Relaxed surfaces of YRh3O6 (C2/m)

Miller indices refer to the conventional cell with roughly a = 5.3 Å, b = 9.2 Å, c = 5.3 Å, beta = 109.3°. A slab's termination, or an adsorbate's site, needn't be the most stable one. Unless it was free, the lattice is the bulk crystal's, which may come from another functional.

A (10-1) slab (30 O, 15 Rh and 5 Y atoms), relaxed in r2SCAN:
50
Lattice="6.1827 0 0 0 9.212 0 0 0 24.2783" pbc="T T F"
O 1.787 3.12 7.588
O 1.787 6.092 7.588
O 1.834 0 7.717
Rh 3.096 1.539 7.762
Rh 3.093 4.606 7.802
Rh 3.096 7.673 7.762
O 4.393 0 7.948
O 4.538 3.121 7.9
Y 0.208 4.606 7.931
O 4.538 6.092 7.9
O 3.252 1.544 9.738
O 3.252 7.668 9.738
O 3.323 4.606 9.786
Y 1.464 0 9.881
Rh 4.631 3.055 9.943
Rh 4.631 6.157 9.943
Rh 4.584 0 9.952
O 5.957 1.51 10.105
O 5.979 4.606 10.103
O 5.957 7.702 10.105
O 4.789 3.094 12.014
O 4.789 6.118 12.014
O 4.839 0 12.063
Rh 6.175 1.541 12.139
Y 3.084 4.606 12.139
Rh 6.175 4.606 12.139
Rh 6.175 7.671 12.139
O 1.329 0 12.215
O 1.379 3.094 12.264
O 1.379 6.118 12.264
O 0.211 1.51 14.174
O 0.189 4.606 14.175
O 0.211 7.702 14.174
Rh 1.584 0 14.326
Rh 1.538 3.055 14.335
Rh 1.538 6.157 14.335
Y 4.704 0 14.397
O 2.916 1.544 14.54
O 2.845 4.606 14.492
O 2.916 7.668 14.54
O 1.775 0 16.33
Y 5.96 4.606 16.347
O 1.63 3.121 16.378
O 1.63 6.092 16.378
Rh 3.073 1.539 16.516
Rh 3.076 4.606 16.476
Rh 3.073 7.673 16.516
O 4.334 0 16.561
O 4.381 3.12 16.69
O 4.381 6.092 16.69

A (001) slab (36 O, 18 Rh and 6 Y atoms), relaxed in r2SCAN:
60
Lattice="5.323 0 0 -0.0267 9.2351 0 0 0 30.4366" pbc="T T F"
Y 3.962 2.321 8.019
O 3.075 0.744 9.045
O 0.478 2.313 8.971
O 3.071 3.878 9.092
O 0.439 5.402 9.193
O 3.092 6.923 9.211
O 0.423 8.452 9.19
Rh 4.891 0.741 10.146
Rh 2.184 2.295 10.164
Rh 4.901 3.883 10.161
Rh 2.197 5.422 10.173
Rh 4.858 6.921 10.17
Rh 2.196 8.437 10.161
O 1.292 0.778 11.179
O 3.927 2.324 11.182
O 1.325 3.797 11.195
O 4.004 5.325 11.227
O 1.351 6.94 11.226
O 4.013 8.513 11.214
Y 3.096 3.846 12.701
Y 0.442 8.422 12.686
O 4.905 0.728 14.199
O 2.232 2.304 14.179
O 4.853 3.828 14.17
O 2.218 5.356 14.191
O 4.881 6.929 14.175
O 2.189 8.449 14.184
Rh 1.354 0.756 15.222
Rh 3.997 2.288 15.218
Rh 1.318 3.82 15.214
Rh 3.997 5.373 15.215
Rh 1.323 6.906 15.218
Rh 3.971 8.439 15.222
O 3.09 3.849 16.238
O 0.428 8.456 16.246
O 3.142 0.749 16.266
O 0.44 2.272 16.258
O 0.457 5.363 16.253
O 3.087 6.883 16.262
Y 4.899 0.731 17.735
Y 2.203 5.39 17.75
O 1.347 0.779 19.242
O 3.955 5.298 19.223
O 1.294 6.872 19.211
O 3.964 8.486 19.21
O 4.068 2.253 19.254
O 1.38 3.799 19.258
Rh 3.093 0.693 20.276
Rh 0.487 2.282 20.272
Rh 3.103 3.836 20.291
Rh 0.449 5.375 20.276
Rh 3.11 6.89 20.267
Rh 0.448 8.39 20.264
O 2.222 5.36 21.246
O 4.876 6.889 21.226
O 2.206 8.41 21.244
O 4.924 0.699 21.344
O 4.92 3.833 21.391
O 2.194 2.264 21.465
Y 4.033 2.256 22.417

A (131) slab (30 O, 15 Rh and 5 Y atoms), relaxed in r2SCAN:
50
Lattice="6.8914 0 0 2.7616 8.2603 0 0 0 24.3052" pbc="T T F"
O 4.288 2.956 7.601
O 5.594 0.264 7.672
O 2.889 5.736 7.737
Rh 3.753 1.006 7.811
Rh 2.462 3.791 7.79
Rh 7.922 6.558 7.797
O 1.78 1.809 7.909
O 7.408 4.494 7.924
Y 6.35 2.326 7.966
O 6.047 7.312 7.976
O 3.625 0.97 9.798
O 2.239 3.7 9.761
O 7.81 6.435 9.769
Y 3.201 5.878 9.886
Rh 1.74 1.724 9.958
Rh 7.258 4.48 9.972
Rh 5.922 7.24 9.971
O 6.737 2.497 10.113
O 5.381 5.277 10.122
O 4.019 7.993 10.127
O 1.617 1.627 12.024
O 7.093 4.389 12.052
O 5.704 7.166 12.069
Y 3.813 1.029 12.153
Rh 6.58 2.407 12.151
O 4.684 3.152 12.236
Rh 5.194 5.159 12.153
Rh 3.807 7.912 12.154
O 6.009 0.432 12.281
O 3.295 5.93 12.253
O 6.368 2.325 14.179
O 5.007 5.042 14.183
O 3.65 7.822 14.192
Rh 5.886 0.335 14.347
Rh 4.465 3.079 14.334
Rh 3.129 5.838 14.333
Y 7.187 4.44 14.42
O 4.001 1.088 14.507
O 2.578 3.884 14.536
O 8.149 6.618 14.544
O 4.341 3.007 16.329
Y 4.038 7.993 16.339
O 5.846 0.249 16.396
O 2.98 5.824 16.381
Rh 3.873 1.053 16.494
Rh 2.466 3.76 16.508
Rh 7.926 6.528 16.515
O 2.032 1.795 16.633
O 7.499 4.582 16.568
O 6.099 7.363 16.704

A (11-2) slab (60 O, 30 Rh and 10 Y atoms), relaxed in r2SCAN:
100
Lattice="5.323 0 0 -1.7141 18.4276 0 0 0 27.9974" pbc="T T F"
O 1.847 11.893 7.508
O 0.599 15.589 7.663
Rh 1.497 13.703 7.844
O 0.37 3.909 8.438
O -0.351 13.321 8.444
Rh -1.176 15.141 8.439
O 4.023 7.536 8.548
O 3.208 17 8.496
Rh -0.43 5.635 8.643
Y 0.394 11.272 8.912
Y 1.242 2.18 9.157
Rh 2.225 7.096 9.324
O 1.246 9.002 9.302
O 2.324 14.673 9.328
Rh 1.431 16.48 9.271
O 0.505 18.397 9.299
O 3.175 5.37 9.536
O 3.992 10.227 10.124
O 4.918 1.193 10.173
O 0.436 6.537 10.176
Rh -0.466 8.373 10.179
O -0.43 15.87 10.154
Rh -1.253 17.73 10.152
O 1.312 11.541 10.95
Rh 3.127 0.594 11.03
O 3.037 7.818 11.008
Rh 2.199 9.693 10.982
O 2.304 17.183 11.029
O 2.231 2.468 11.084
Y 3.126 15.076 11.397
Y 4.023 5.822 11.583
Rh -0.472 11.013 11.823
O 3.978 12.919 11.781
O 1.372 0.059 11.916
Rh 0.446 1.876 11.937
O 4.891 3.745 11.95
O 0.443 9.193 11.917
Rh 2.221 12.315 12.642
O 1.374 14.188 12.622
O 3.074 10.453 12.694
O 3.991 1.285 12.78
Rh 3.131 3.148 12.808
O 2.269 5.007 12.8
O 0.454 11.728 13.512
Rh -0.415 13.598 13.476
O -1.304 15.452 13.484
O 1.354 2.545 13.642
Rh 0.489 4.423 13.658
O -0.397 6.27 13.661
Y 2.221 0.445 13.999
Y 1.364 9.659 13.999
O 3.125 13.048 14.337
Rh 2.239 14.896 14.339
O 1.374 16.773 14.356
O 4.032 3.866 14.513
Rh 3.143 5.72 14.521
O 2.274 7.59 14.485
O 0.459 14.312 15.197
Rh -0.402 16.17 15.189
O -1.263 18.033 15.217
O -0.346 8.865 15.303
O 1.354 5.131 15.375
Rh 0.508 7.004 15.355
O 3.161 15.573 16.048
O 3.071 0.832 16.081
O 2.286 10.125 16.08
Rh 2.282 17.442 16.06
O 4.073 6.4 16.216
Rh 3.2 8.305 16.174
Y 4.028 13.497 16.415
Y 4.926 4.243 16.601
O 0.497 16.85 16.914
Rh 1.316 0.297 16.967
O 0.424 2.136 16.968
O 1.416 7.777 17.048
Rh 0.529 9.626 17.015
O -0.309 11.5 16.989
Rh 3.981 1.589 17.846
O 3.158 3.448 17.844
Rh 3.194 10.945 17.818
O 2.292 12.782 17.822
O 3.133 18.125 17.825
O 4.06 9.092 17.874
O -0.446 13.949 18.462
O 2.223 0.922 18.698
Rh 1.297 2.839 18.726
O 0.404 4.645 18.67
O 1.482 10.316 18.695
Rh 0.503 12.223 18.674
Y 1.487 17.138 18.84
Y 2.334 8.047 19.086
O 4.028 11.783 19.449
Rh 3.158 13.684 19.354
O 4.843 2.319 19.502
Rh 3.904 4.177 19.558
O 3.079 5.997 19.553
O 2.358 15.409 19.559
Rh 1.232 5.616 20.154
O 2.13 3.73 20.335
O 0.881 7.425 20.489
